Relaxed structures from a DFT study of a C vacancy near the interface of SiO2 on 4H-SiC(11-20)

They can include metastable forms and reference structures, such as a clean host or a free molecule. Learned potentials proposed many of the starting structures, and made any amorphous part.

A periodic cell (C79H4O57Si106, charge -2), relaxed in r2SCAN:
246
Lattice="10.6618 0 0 0 10.0772 0 0.455 0.5969 26.1351" pbc="T T T"
C 8.139 2.086 0.538
Si 2.84 0.121 0.636
C 2.853 2.048 0.595
C 6.465 9.492 0.629
Si 8.169 0.179 0.747
Si 4.598 5.161 0.732
C 4.583 7.051 0.653
C 10.078 7.188 0.747
Si 6.378 7.597 0.673
Si 1.045 2.59 0.81
Si 6.363 2.695 0.789
C 0.956 4.487 0.792
C 6.364 4.568 0.825
Si 9.95 5.317 0.809
C 1.123 9.481 0.79
Si 1.206 7.637 0.899
Si 5.499 0.12 2.181
Si 3.727 2.636 2.208
Si 9.061 2.693 2.175
C 3.712 4.52 2.242
C 7.301 7.079 2.223
C 3.727 9.59 2.182
Si 0.183 0.121 2.317
C 0.152 2.009 2.294
C 5.498 2.009 2.267
C 9.055 4.588 2.283
Si 1.932 5.12 2.311
Si 7.28 5.197 2.324
Si 3.742 7.688 2.252
Si 9.083 7.742 2.26
C 9.066 9.623 2.253
C 2.011 6.986 2.363
Si 2.829 0.126 3.748
C 2.827 2.027 3.747
C 8.176 2.053 3.741
C 6.427 9.597 3.729
Si 8.224 0.156 3.824
Si 6.395 2.653 3.798
C 1.035 4.507 3.829
C 6.374 4.546 3.815
Si 4.604 5.184 3.785
Si 9.937 5.181 3.832
C 4.64 7.081 3.764
C 9.939 7.085 3.801
Si 1.07 7.707 3.829
Si 6.405 7.718 3.771
C 1.097 9.558 3.815
Si 1.03 2.605 3.861
C 3.766 9.601 5.247
Si 5.502 0.15 5.272
C 5.491 2.045 5.314
Si 9.079 2.632 5.327
Si 3.716 2.683 5.294
C 9.03 4.538 5.34
C 3.713 4.564 5.309
Si 1.931 5.177 5.336
Si 7.262 5.189 5.342
C 1.955 7.035 5.314
C 7.253 7.082 5.312
Si 3.706 7.72 5.293
Si 9.027 7.732 5.336
C 0.177 1.997 5.4
C 9.067 9.589 5.38
Si 0.452 10.019 5.852
Si 2.733 0.233 6.689
Si 0.945 7.781 6.73
C 2.833 2.131 6.832
Si 4.577 5.215 6.848
C 4.577 7.107 6.836
Si 6.348 7.733 6.834
C 6.338 9.617 6.838
Si 8.125 10.23 6.85
C 8.126 2.056 6.857
Si 1.026 2.703 6.88
Si 6.358 2.683 6.855
C 1.021 4.59 6.877
C 6.35 4.574 6.87
Si 9.897 5.194 6.868
C 9.861 7.052 6.865
Si 10.694 0.244 8.277
C 1.868 7.172 8.344
Si 3.644 7.768 8.332
C 3.611 9.649 8.317
Si 5.405 10.263 8.346
C 5.446 2.082 8.396
C 10.756 2.143 8.443
Si 3.676 2.724 8.362
Si 8.994 2.711 8.398
C 3.672 4.615 8.391
C 8.992 4.59 8.407
Si 7.228 5.227 8.393
Si 1.89 5.262 8.379
C 7.219 7.116 8.386
Si 8.996 7.746 8.378
C 8.93 9.626 8.426
C 2.76 2.096 9.893
C 8.085 2.084 9.939
Si 0.984 2.738 9.945
Si 6.318 2.71 9.932
C 1.011 4.627 9.942
C 6.329 4.602 9.937
Si 4.555 5.244 9.913
Si 9.893 5.238 9.915
C 4.546 7.136 9.883
C 9.891 7.13 9.921
Si 0.994 7.782 9.879
Si 6.322 7.758 9.896
C 6.28 9.642 9.918
C 0.963 9.665 9.874
Si 2.735 10.278 9.858
Si 8.063 10.264 9.918
Si 3.634 2.712 11.418
C 1.891 7.148 11.439
C 7.244 7.134 11.437
Si 3.663 7.753 11.403
Si 9.017 7.767 11.444
C 3.626 9.641 11.432
Si 5.391 10.28 11.439
Si 10.743 10.293 11.427
C 5.409 2.096 11.483
C 10.743 2.116 11.516
Si 8.973 2.719 11.456
C 3.665 4.597 11.459
C 9.004 4.608 11.459
Si 7.227 5.237 11.454
Si 1.9 5.255 11.462
C 8.965 9.651 11.459
C 2.702 2.068 12.911
C 4.614 7.07 12.889
Si 6.349 7.771 12.937
C 8.05 2.078 13.003
Si 6.296 2.717 13.029
C 6.346 4.601 13.021
C 1.05 4.656 13.047
Si 4.565 5.192 12.992
Si 9.918 5.262 12.963
C 9.919 7.144 13.002
Si 1.037 7.78 12.985
C 0.957 9.654 12.992
C 6.266 9.66 12.982
Si 2.723 10.264 12.963
Si 8.048 10.257 12.98
Si 0.985 2.756 13.052
Si 3.533 2.625 14.429
Si 8.941 2.76 14.443
Si 3.824 7.713 14.381
C 9.004 4.642 14.482
Si 7.252 5.332 14.491
C 2.041 7.239 14.519
C 7.228 7.192 14.496
Si 8.988 7.735 14.518
C 3.685 9.554 14.464
C 8.951 9.59 14.469
Si 10.663 10.246 14.494
C 5.32 2.069 14.561
C 10.688 2.068 14.586
C 3.692 4.531 14.592
Si 1.957 5.359 14.587
Si 5.412 10.251 14.565
H 8.465 9.966 15.376
H 2.844 2.118 15.632
O 4.723 7.297 15.731
O 0.93 5.095 15.827
O 3.023 9.514 15.797
O 6.158 9.499 15.835
O 5.448 2.723 15.878
O 6.402 5.044 15.864
Si 9.983 5.348 15.909
O 9.663 6.957 15.857
Si 1.753 8.437 15.94
O 0.525 9.492 15.857
O 8.425 2.373 15.978
O 0.314 2.458 16
Si 4.958 4.312 15.981
Si 6.261 7.851 15.958
Si 9.664 2.84 16.943
O 9.58 4.46 17.225
O 1.649 7.634 17.335
O 4.342 4.623 17.437
O 6.914 7.518 17.42
O 9.674 2.104 18.35
Si 1.744 7.787 18.933
Si 7.164 8.129 18.91
Si 4.558 4.263 18.986
O 8.619 8.863 18.977
O 3.329 8.015 19.201
O 5.869 9.077 19.165
O 4.011 2.791 19.283
O 6.126 4.297 19.353
O 0.647 8.908 19.362
O 3.685 10.413 19.613
O 1.418 6.459 19.814
Si 9.323 2.115 19.922
O 3.76 5.295 19.914
Si 4.409 9.017 19.855
Si 9.848 9.198 20.007
O 7.195 7.072 20.127
O 7.77 2.438 20.175
Si 3.312 1.733 20.253
O 1.724 1.998 20.265
O 9.705 0.657 20.45
Si 6.877 3.686 20.656
O 10.176 3.197 20.759
Si 2.473 5.697 20.796
Si 1.001 2.973 21.336
O 7.747 4.863 21.316
O 1.745 4.404 21.41
O 9.748 8.398 21.395
O 4.593 8.645 21.413
Si 7.184 6.349 21.579
O 3.754 1.75 21.801
O 5.806 3.243 21.755
O 3.021 6.618 22.012
O 5.662 6.353 22.14
Si 4.418 7.364 22.39
Si 5.027 2.189 22.686
O 8.124 6.999 22.714
O 1.042 2.284 22.803
Si 9.014 8.343 22.835
O 5.948 0.918 22.99
O 8.019 9.572 23.127
Si 7.234 0.653 23.948
O 8.119 2.014 23.933
O 4.432 7.875 23.908
O 4.552 2.877 24.046
O 10.157 8.261 23.976
O 10.076 3.747 24.06
Si 0.891 3.109 24.196
O 2.259 3.994 24.342
O 7.631 4.54 24.441
Si 8.682 3.282 24.782
Si 3.663 3.636 25.154
Si 3.988 8.325 25.394
Si 10.333 8.952 25.434
O 6.515 10.449 25.392
O 4.351 5.067 25.533
Si 7.799 5.764 25.53
O 7.482 7.387 25.464
O 0.992 9.931 25.549
O 3.896 9.965 25.471
O 9.177 10.089 25.532
O 0.793 2.421 25.654
H 6.054 2.862 25.75
O 9.409 5.614 25.696
O 2.498 7.716 25.694
H 1.941 5.483 26.061

A periodic cell (C79H4O57Si106, charge -2), relaxed in r2SCAN:
246
Lattice="10.6618 0 0 0 10.0772 0 0.455 0.5969 26.1351" pbc="T T T"
C 8.069 2.146 0.52
C 2.788 2.116 0.593
C 6.375 9.553 0.628
Si 2.758 0.191 0.654
Si 8.08 0.24 0.724
Si 4.536 5.224 0.738
C 4.513 7.114 0.675
Si 6.306 7.656 0.681
Si 0.985 2.673 0.786
Si 6.294 2.755 0.78
C 0.903 4.571 0.785
C 6.303 4.628 0.821
Si 9.888 5.386 0.798
C 10.012 7.255 0.751
C 1.042 9.554 0.791
Si 1.135 7.712 0.923
Si 5.392 0.181 2.181
Si 3.661 2.705 2.208
Si 8.99 2.76 2.151
C 3.651 4.591 2.247
C 7.232 7.138 2.228
C 3.619 9.658 2.223
C 8.974 9.69 2.226
Si 0.087 0.209 2.284
C 0.088 2.095 2.265
C 5.424 2.071 2.259
C 8.996 4.652 2.27
Si 1.88 5.211 2.309
Si 7.217 5.255 2.322
Si 3.676 7.756 2.282
Si 9.011 7.804 2.255
C 1.942 7.081 2.402
C 8.097 2.11 3.707
C 6.291 9.643 3.722
Si 2.743 0.205 3.811
Si 8.066 0.215 3.759
C 2.765 2.099 3.754
Si 0.981 2.731 3.805
Si 6.323 2.707 3.791
C 0.997 4.615 3.826
C 6.316 4.6 3.814
Si 4.547 5.242 3.799
Si 9.886 5.244 3.818
C 4.566 7.14 3.796
C 9.883 7.143 3.787
Si 6.335 7.764 3.783
C 0.976 9.655 3.832
Si 0.996 7.775 3.883
Si 5.409 0.187 5.317
C 0.097 2.136 5.297
C 5.45 2.08 5.315
Si 3.678 2.723 5.31
Si 8.998 2.715 5.283
C 3.666 4.617 5.32
C 8.988 4.592 5.319
Si 7.224 5.227 5.342
C 7.221 7.119 5.305
Si 8.994 7.753 5.329
C 8.926 9.637 5.254
Si 10.695 0.238 5.434
Si 1.886 5.261 5.37
C 1.869 7.174 5.41
Si 3.648 7.77 5.356
C 3.619 9.65 5.351
C 2.831 2.129 6.838
C 8.124 2.056 6.82
C 9.861 7.052 6.843
C 6.336 9.617 6.826
Si 8.122 10.231 6.832
Si 1.025 2.703 6.852
Si 6.357 2.683 6.858
C 1.021 4.59 6.872
C 6.349 4.574 6.865
Si 4.576 5.215 6.863
Si 9.896 5.194 6.858
C 4.576 7.106 6.851
Si 6.346 7.733 6.853
Si 2.732 0.231 6.983
Si 0.945 7.78 7.015
Si 0.441 10.003 7.866
C 0.174 2.006 8.336
C 9.063 9.581 8.302
C 5.486 2.048 8.397
Si 9.074 2.629 8.354
Si 3.712 2.683 8.376
C 9.032 4.535 8.386
C 3.715 4.562 8.402
Si 1.933 5.179 8.412
Si 7.264 5.188 8.392
C 1.955 7.035 8.44
C 7.247 7.079 8.38
Si 3.702 7.718 8.394
Si 9.025 7.726 8.367
C 3.762 9.599 8.423
Si 5.497 10.228 8.392
C 2.821 2.025 9.899
C 8.161 2.03 9.905
Si 1.031 2.617 9.886
Si 6.387 2.656 9.926
C 1.047 4.523 9.939
C 6.385 4.548 9.937
Si 4.61 5.186 9.926
Si 9.942 5.176 9.9
C 4.619 7.077 9.914
C 9.946 7.073 9.903
Si 1.065 7.716 9.926
Si 6.391 7.712 9.911
C 1.075 9.572 9.873
C 6.414 9.598 9.917
Si 2.817 10.2 9.916
Si 8.217 10.209 9.852
Si 3.696 2.644 11.418
Si 9.042 2.652 11.432
C 9.062 4.544 11.448
C 7.311 7.074 11.443
Si 3.728 7.686 11.431
Si 9.086 7.705 11.433
C 9.056 9.586 11.426
Si 5.49 10.22 11.443
Si 10.836 10.211 11.384
C 5.478 2.037 11.478
C 10.806 2.036 11.487
C 3.723 4.528 11.462
Si 1.951 5.17 11.461
Si 7.289 5.178 11.454
C 1.958 7.06 11.47
C 3.726 9.574 11.47
C 2.767 2.001 12.912
C 4.681 7.003 12.908
Si 6.416 7.709 12.945
Si 8.13 10.192 12.95
C 8.116 2.014 12.978
Si 1.045 2.683 13.031
Si 6.363 2.655 13.025
C 6.407 4.539 13.02
C 1.107 4.582 13.046
Si 4.625 5.127 12.994
Si 9.978 5.197 12.952
C 9.983 7.079 12.996
Si 1.104 7.713 12.996
C 1.034 9.587 12.984
C 6.349 9.599 12.987
Si 2.8 10.197 12.98
Si 3.594 2.56 14.428
Si 9.001 2.696 14.418
Si 3.887 7.648 14.397
C 9.024 9.524 14.445
C 9.064 4.578 14.472
Si 7.313 5.268 14.49
C 7.293 7.129 14.504
C 2.103 7.175 14.538
Si 9.053 7.671 14.509
C 3.755 9.49 14.485
Si 10.732 10.184 14.474
C 5.385 2.009 14.563
C 10.742 2.001 14.569
C 3.751 4.465 14.588
Si 2.015 5.291 14.586
Si 5.486 10.19 14.569
H 8.529 9.91 15.343
H 2.905 2.052 15.63
O 4.787 7.232 15.745
O 0.989 5.025 15.829
O 0.594 9.449 15.846
O 3.099 9.441 15.824
O 6.231 9.437 15.841
O 8.467 2.311 15.949
O 5.499 2.666 15.884
O 6.463 4.979 15.864
Si 10.042 5.284 15.898
O 9.728 6.894 15.85
Si 1.809 8.383 15.946
O 0.357 2.392 15.991
Si 5.013 4.257 15.975
Si 6.324 7.789 15.964
Si 9.697 2.778 16.921
O 9.626 4.397 17.212
O 4.38 4.598 17.419
O 6.951 7.462 17.442
O 1.658 7.605 17.355
O 9.663 2.051 18.337
Si 1.716 7.808 18.945
Si 7.161 8.107 18.919
Si 4.556 4.303 18.982
O 8.596 8.875 18.992
O 5.853 9.041 19.15
O 3.284 8.08 19.238
O 3.958 2.863 19.324
O 6.119 4.324 19.371
O 0.613 8.928 19.359
O 3.765 10.472 19.63
O 1.395 6.487 19.84
Si 9.313 2.125 19.905
O 3.768 5.381 19.871
Si 4.409 9.039 19.867
Si 9.822 9.221 20.015
O 7.765 2.467 20.174
O 7.189 7.079 20.163
Si 3.298 1.761 20.268
O 1.698 1.96 20.269
O 9.678 0.676 20.476
O 10.178 3.227 20.709
Si 6.866 3.704 20.668
Si 2.479 5.721 20.781
Si 0.991 2.984 21.305
O 1.783 4.392 21.361
O 7.725 4.874 21.36
O 9.719 8.419 21.405
O 4.591 8.661 21.427
Si 7.165 6.363 21.615
O 3.699 1.798 21.828
O 5.784 3.256 21.755
O 3.015 6.621 22.022
O 5.649 6.382 22.196
Si 4.396 7.39 22.412
Si 4.982 2.23 22.695
O 8.107 7.022 22.747
O 0.989 2.336 22.794
Si 8.976 8.381 22.837
O 5.886 0.946 22.997
O 7.968 9.606 23.121
Si 7.18 0.686 23.942
O 8.053 2.059 23.926
O 4.363 7.927 23.927
O 4.51 2.94 24.048
O 10.01 3.802 24.042
O 10.117 8.319 23.982
Si 0.832 3.173 24.174
O 2.204 4.054 24.332
O 7.567 4.595 24.439
Si 8.616 3.334 24.764
Si 3.609 3.698 25.145
Si 3.924 8.387 25.412
Si 10.264 9.014 25.436
O 6.441 10.494 25.383
O 4.288 5.131 25.537
Si 7.735 5.824 25.523
O 7.409 7.448 25.471
O 3.83 10.027 25.503
O 9.088 10.135 25.518
O 0.731 2.495 25.639
O 0.911 10.008 25.561
H 5.986 2.92 25.743
O 9.348 5.684 25.684
O 2.431 7.789 25.725
H 1.886 5.567 26.053

A periodic cell (C79H4O57Si106, charge -2), relaxed in r2SCAN:
246
Lattice="10.6618 0 0 0 10.0772 0 0.455 0.5969 26.1351" pbc="T T T"
C 8.139 2.085 0.536
Si 2.841 0.12 0.635
C 2.854 2.046 0.594
C 6.466 9.491 0.628
Si 8.17 0.178 0.746
Si 4.598 5.159 0.731
C 4.584 7.049 0.652
C 10.079 7.186 0.746
Si 6.378 7.596 0.672
Si 1.046 2.588 0.809
Si 6.363 2.694 0.787
C 0.957 4.485 0.791
C 6.365 4.567 0.824
Si 9.95 5.315 0.807
C 1.124 9.479 0.789
Si 1.206 7.635 0.898
Si 5.499 0.119 2.18
Si 3.728 2.635 2.207
Si 9.062 2.691 2.174
C 3.713 4.519 2.241
C 7.302 7.078 2.222
C 3.728 9.588 2.182
Si 0.184 0.12 2.316
C 0.152 2.008 2.293
C 5.498 2.008 2.265
C 9.055 4.587 2.281
Si 1.933 5.119 2.309
Si 7.28 5.196 2.322
Si 3.743 7.686 2.251
Si 9.083 7.74 2.258
C 9.066 9.622 2.252
C 2.012 6.984 2.362
Si 2.829 0.125 3.747
C 2.828 2.026 3.747
C 8.177 2.052 3.741
C 6.428 9.596 3.729
Si 8.225 0.155 3.823
Si 6.396 2.652 3.796
C 1.035 4.506 3.828
C 6.375 4.545 3.814
Si 4.604 5.183 3.783
Si 9.938 5.18 3.831
C 4.641 7.08 3.763
C 9.94 7.084 3.8
Si 1.071 7.706 3.828
Si 6.406 7.717 3.77
C 1.098 9.557 3.813
Si 1.031 2.604 3.86
C 3.767 9.6 5.246
Si 5.503 0.149 5.271
C 5.492 2.045 5.314
Si 9.08 2.631 5.326
Si 3.717 2.682 5.293
C 9.031 4.537 5.339
C 3.714 4.563 5.308
Si 1.931 5.176 5.334
Si 7.262 5.188 5.341
C 1.956 7.034 5.313
C 7.253 7.081 5.311
Si 3.706 7.719 5.293
Si 9.028 7.731 5.336
C 0.178 1.996 5.399
C 9.067 9.589 5.379
Si 0.453 10.017 5.852
Si 2.735 0.233 6.689
Si 0.944 7.78 6.729
C 2.834 2.13 6.831
Si 4.578 5.215 6.847
C 4.578 7.106 6.836
Si 6.349 7.732 6.834
C 6.339 9.616 6.838
Si 8.125 10.229 6.849
C 8.127 2.055 6.857
Si 1.027 2.702 6.879
Si 6.359 2.682 6.854
C 1.022 4.589 6.876
C 6.351 4.574 6.869
Si 9.898 5.193 6.867
C 9.861 7.051 6.864
Si 10.695 0.243 8.277
C 1.868 7.172 8.343
Si 3.645 7.767 8.331
C 3.612 9.648 8.317
Si 5.406 10.263 8.345
C 5.447 2.082 8.395
C 10.757 2.142 8.442
Si 3.677 2.724 8.361
Si 8.995 2.711 8.397
C 3.672 4.615 8.391
C 8.993 4.589 8.406
Si 7.229 5.226 8.392
Si 1.891 5.262 8.377
C 7.22 7.116 8.386
Si 8.997 7.745 8.377
C 8.931 9.626 8.426
C 2.761 2.096 9.892
C 8.086 2.084 9.939
Si 0.985 2.737 9.944
Si 6.318 2.709 9.931
C 1.012 4.627 9.941
C 6.329 4.601 9.937
Si 4.555 5.243 9.913
Si 9.894 5.237 9.915
C 4.546 7.135 9.883
C 9.892 7.13 9.921
Si 0.994 7.782 9.879
Si 6.323 7.757 9.896
C 6.28 9.642 9.918
C 0.963 9.664 9.874
Si 2.736 10.277 9.857
Si 8.063 10.264 9.918
Si 3.635 2.711 11.418
C 1.891 7.147 11.439
C 7.244 7.133 11.437
Si 3.664 7.753 11.402
Si 9.017 7.766 11.444
C 3.626 9.641 11.432
Si 5.391 10.28 11.439
Si 10.744 10.292 11.427
C 5.409 2.096 11.483
C 10.743 2.115 11.515
Si 8.973 2.719 11.456
C 3.665 4.597 11.459
C 9.005 4.608 11.459
Si 7.228 5.237 11.454
Si 1.9 5.255 11.462
C 8.966 9.651 11.458
C 2.703 2.068 12.911
C 4.614 7.07 12.889
Si 6.349 7.771 12.938
C 8.051 2.078 13.003
Si 6.297 2.717 13.029
C 6.346 4.601 13.022
C 1.05 4.656 13.047
Si 4.566 5.192 12.992
Si 9.918 5.262 12.963
C 9.919 7.144 13.002
Si 1.038 7.78 12.985
C 0.958 9.653 12.991
C 6.266 9.66 12.982
Si 2.724 10.264 12.963
Si 8.049 10.257 12.98
Si 0.986 2.756 13.052
Si 3.533 2.625 14.429
Si 8.941 2.76 14.443
Si 3.824 7.713 14.381
C 9.003 4.641 14.483
Si 7.251 5.332 14.492
C 2.041 7.239 14.52
C 7.227 7.193 14.497
Si 8.988 7.735 14.519
C 3.685 9.554 14.464
C 8.951 9.59 14.469
Si 10.664 10.246 14.494
C 5.321 2.069 14.56
C 10.689 2.067 14.585
C 3.692 4.531 14.592
Si 1.957 5.359 14.587
Si 5.412 10.251 14.564
H 8.466 9.966 15.376
H 2.845 2.118 15.632
O 4.722 7.298 15.731
O 0.93 5.094 15.828
O 3.023 9.514 15.797
O 6.157 9.5 15.835
O 5.45 2.723 15.876
O 6.401 5.045 15.866
Si 9.982 5.347 15.91
O 9.663 6.957 15.858
Si 1.753 8.438 15.94
O 0.525 9.493 15.857
O 8.426 2.372 15.978
O 0.315 2.458 15.999
Si 4.957 4.311 15.982
Si 6.26 7.852 15.959
Si 9.665 2.838 16.943
O 9.581 4.459 17.226
O 1.651 7.636 17.336
O 4.34 4.618 17.439
O 6.91 7.523 17.423
O 9.677 2.099 18.349
Si 1.743 7.786 18.934
Si 7.158 8.139 18.911
Si 4.557 4.251 18.986
O 8.614 8.871 18.978
O 3.331 7.998 19.205
O 5.86 9.088 19.161
O 4.054 2.759 19.271
O 6.122 4.317 19.362
O 0.646 8.91 19.36
O 3.647 10.395 19.629
O 1.409 6.461 19.816
Si 9.321 2.115 19.919
O 3.729 5.254 19.918
Si 4.402 9.014 19.857
Si 9.847 9.2 20.006
O 7.188 7.086 20.131
O 7.767 2.444 20.162
Si 3.316 1.734 20.251
O 1.735 2.039 20.255
O 9.706 0.659 20.453
Si 6.879 3.693 20.654
O 10.17 3.196 20.76
Si 2.458 5.697 20.802
Si 0.995 2.984 21.34
O 7.754 4.87 21.31
O 1.712 4.426 21.441
O 9.747 8.397 21.392
O 4.602 8.642 21.413
Si 7.184 6.352 21.578
O 3.759 1.758 21.798
O 5.818 3.247 21.761
O 3.023 6.621 22.008
O 5.661 6.346 22.14
Si 4.421 7.361 22.39
Si 5.032 2.191 22.685
O 8.122 7.001 22.715
O 1.042 2.278 22.8
Si 9.014 8.344 22.833
O 5.949 0.917 22.987
O 8.022 9.574 23.125
Si 7.234 0.652 23.946
O 8.12 2.013 23.932
O 4.434 7.872 23.907
O 4.555 2.874 24.047
O 10.159 8.261 23.973
O 10.078 3.744 24.058
Si 0.893 3.105 24.194
O 2.261 3.988 24.341
O 7.633 4.538 24.439
Si 8.684 3.28 24.781
Si 3.665 3.634 25.153
Si 3.989 8.324 25.393
Si 10.334 8.951 25.432
O 6.516 10.448 25.39
O 4.352 5.065 25.532
Si 7.8 5.762 25.528
O 7.484 7.386 25.464
O 0.994 9.929 25.548
O 3.897 9.963 25.47
O 9.178 10.088 25.531
O 0.794 2.418 25.653
H 6.056 2.86 25.747
O 9.41 5.612 25.695
O 2.498 7.714 25.692
H 1.941 5.48 26.059

A periodic cell (C79H4O57Si106, charge -2), relaxed in r2SCAN:
246
Lattice="10.6618 0 0 0 10.0772 0 0.455 0.5969 26.1351" pbc="T T T"
C 8.098 2.118 0.517
Si 2.809 0.152 0.611
C 2.819 2.08 0.579
C 6.426 9.519 0.614
Si 8.12 0.212 0.716
Si 4.571 5.188 0.728
C 4.559 7.076 0.652
C 10.052 7.229 0.73
Si 6.35 7.625 0.669
C 1.079 9.521 0.708
Si 1.015 2.639 0.773
Si 6.324 2.725 0.78
C 0.933 4.535 0.768
C 6.337 4.597 0.819
Si 9.922 5.357 0.791
Si 1.18 7.678 0.879
Si 9.017 2.735 2.148
Si 5.453 0.147 2.174
Si 0.126 0.172 2.19
C 0.11 2.057 2.246
Si 3.688 2.663 2.199
C 3.684 4.548 2.236
C 7.277 7.111 2.22
Si 9.052 7.781 2.24
C 3.686 9.616 2.167
C 9.01 9.666 2.221
C 5.457 2.038 2.258
C 9.027 4.628 2.268
Si 1.914 5.171 2.288
Si 7.248 5.227 2.322
Si 3.729 7.714 2.255
C 1.99 7.039 2.351
Si 2.799 0.147 3.744
C 2.779 2.048 3.73
C 8.122 2.1 3.72
C 1.031 9.611 3.673
C 6.36 9.622 3.737
Si 8.146 0.205 3.782
Si 1.002 2.692 3.786
Si 6.335 2.676 3.801
C 1.016 4.566 3.798
C 6.35 4.57 3.82
Si 4.574 5.189 3.796
Si 9.916 5.227 3.812
C 4.628 7.085 3.766
C 9.925 7.127 3.777
Si 1.05 7.729 3.821
Si 6.386 7.74 3.776
Si 0.271 0.233 5.295
Si 5.392 0.151 5.312
C 5.44 2.049 5.323
C 0.103 2.127 5.295
Si 3.636 2.63 5.328
Si 9.013 2.723 5.29
C 3.684 4.541 5.32
C 9.019 4.615 5.337
Si 1.919 5.189 5.332
Si 7.245 5.226 5.345
C 1.949 7.048 5.305
C 7.275 7.124 5.316
Si 3.696 7.733 5.299
Si 9.065 7.771 5.33
C 3.626 9.585 5.277
C 9.074 9.653 5.312
Si 8.153 0.188 6.841
C 2.71 2.013 6.836
C 8.123 2.086 6.839
C 4.583 7.096 6.844
Si 6.356 7.74 6.844
C 6.349 9.621 6.833
Si 2.179 10.013 6.847
Si 0.995 2.704 6.867
Si 6.334 2.681 6.857
C 1.02 4.593 6.874
C 6.35 4.579 6.868
Si 4.567 5.197 6.856
Si 9.937 5.259 6.863
C 9.986 7.173 6.854
Si 1.194 7.785 6.874
Si 3.631 2.633 8.345
Si 0.262 0.236 8.403
C 5.434 2.052 8.389
C 10.761 2.136 8.444
Si 9.008 2.719 8.392
C 3.686 4.542 8.392
C 9.02 4.612 8.39
Si 1.92 5.192 8.416
Si 7.248 5.227 8.391
C 1.947 7.05 8.45
C 7.271 7.123 8.377
Si 3.69 7.732 8.389
Si 9.065 7.766 8.375
C 3.614 9.587 8.387
C 9.072 9.647 8.37
Si 5.386 10.23 8.351
C 2.771 2.046 9.919
C 8.107 2.076 9.928
Si 6.326 2.681 9.924
C 6.359 4.574 9.933
Si 4.579 5.193 9.917
Si 9.919 5.221 9.921
C 4.606 7.084 9.913
C 9.93 7.115 9.93
Si 1.044 7.737 9.938
Si 6.371 7.736 9.906
C 6.343 9.624 9.908
Si 2.784 10.222 9.921
Si 8.138 10.257 9.896
Si 1.001 2.701 9.964
C 1.027 4.579 9.969
C 1.012 9.622 10.019
Si 3.657 2.672 11.43
C 7.283 7.107 11.448
Si 3.711 7.713 11.429
Si 5.444 10.248 11.449
C 5.437 2.066 11.488
C 10.763 2.08 11.538
Si 8.997 2.694 11.46
C 3.694 4.556 11.47
C 9.031 4.584 11.463
Si 1.931 5.216 11.483
Si 7.254 5.209 11.457
C 1.935 7.107 11.484
Si 9.052 7.744 11.455
C 3.685 9.601 11.483
C 8.999 9.628 11.466
Si 10.779 10.257 11.505
C 2.73 2.033 12.929
C 4.651 7.034 12.916
C 8.077 2.05 13.005
Si 6.323 2.687 13.035
C 6.376 4.571 13.027
Si 4.595 5.158 13.002
Si 9.948 5.234 12.97
C 9.954 7.117 13.014
Si 1.075 7.748 13.021
Si 6.384 7.74 12.95
C 6.306 9.63 12.999
Si 2.765 10.228 13.001
Si 8.082 10.228 12.99
Si 1.012 2.724 13.071
C 1.079 4.623 13.066
C 0.997 9.621 13.058
Si 3.561 2.593 14.443
Si 8.967 2.732 14.445
Si 3.856 7.679 14.406
C 9.034 4.613 14.488
Si 7.282 5.301 14.497
C 7.261 7.162 14.507
Si 9.02 7.706 14.529
C 3.72 9.521 14.5
C 8.986 9.561 14.483
Si 10.697 10.217 14.54
C 5.35 2.039 14.572
C 10.712 2.038 14.606
C 3.72 4.498 14.6
Si 1.985 5.326 14.606
C 2.073 7.206 14.553
Si 5.447 10.22 14.582
H 8.485 9.933 15.384
H 2.874 2.089 15.649
O 0.956 5.058 15.846
O 4.756 7.263 15.753
O 3.055 9.479 15.832
O 5.474 2.697 15.89
O 6.433 5.013 15.87
Si 10.01 5.317 15.918
O 9.695 6.927 15.867
O 0.551 9.47 15.909
O 6.197 9.468 15.85
O 8.435 2.349 15.976
O 0.327 2.434 16.022
Si 4.985 4.287 15.985
Si 6.294 7.819 15.968
Si 1.778 8.409 15.967
Si 9.666 2.816 16.949
O 9.592 4.435 17.234
O 4.358 4.615 17.433
O 6.937 7.485 17.434
O 1.657 7.6 17.359
O 9.65 2.073 18.354
Si 7.164 8.12 18.913
Si 4.556 4.274 18.985
Si 1.729 7.787 18.951
O 8.606 8.876 18.979
O 3.308 8.029 19.229
O 5.859 9.058 19.155
O 3.996 2.809 19.292
O 6.123 4.306 19.36
O 0.633 8.914 19.366
O 3.708 10.427 19.62
O 1.4 6.466 19.839
Si 9.309 2.111 19.925
O 3.755 5.317 19.901
Si 4.408 9.02 19.861
Si 9.834 9.205 20.008
O 7.196 7.074 20.14
O 7.757 2.437 20.189
Si 3.3 1.74 20.25
O 1.708 1.987 20.251
O 9.695 0.66 20.473
O 10.169 3.208 20.737
Si 6.867 3.689 20.662
Si 2.47 5.701 20.796
Si 0.991 2.974 21.316
O 7.739 4.861 21.33
O 1.754 4.394 21.396
O 9.72 8.392 21.388
O 4.598 8.647 21.419
Si 7.17 6.346 21.586
O 3.719 1.773 21.805
O 5.784 3.255 21.753
O 3.015 6.615 22.02
O 5.647 6.346 22.145
Si 4.41 7.365 22.393
Si 4.997 2.207 22.681
O 8.096 7.006 22.728
O 1.014 2.296 22.789
Si 8.981 8.354 22.823
O 5.912 0.93 22.977
O 7.992 9.59 23.113
Si 7.201 0.671 23.929
O 8.079 2.038 23.917
O 4.423 7.884 23.91
O 4.528 2.902 24.04
O 10.04 3.771 24.036
O 10.123 8.271 23.962
Si 0.859 3.136 24.17
O 2.229 4.02 24.325
O 7.597 4.569 24.432
Si 8.646 3.308 24.761
Si 3.635 3.667 25.139
Si 3.971 8.348 25.388
Si 10.307 8.981 25.403
O 6.481 10.468 25.373
O 4.323 5.096 25.526
Si 7.77 5.792 25.52
O 7.457 7.417 25.462
O 0.983 9.943 25.465
O 3.876 9.988 25.456
O 9.158 10.125 25.515
O 0.758 2.453 25.63
H 6.013 2.893 25.743
O 9.382 5.644 25.681
O 2.48 7.74 25.688
H 1.912 5.534 26.035
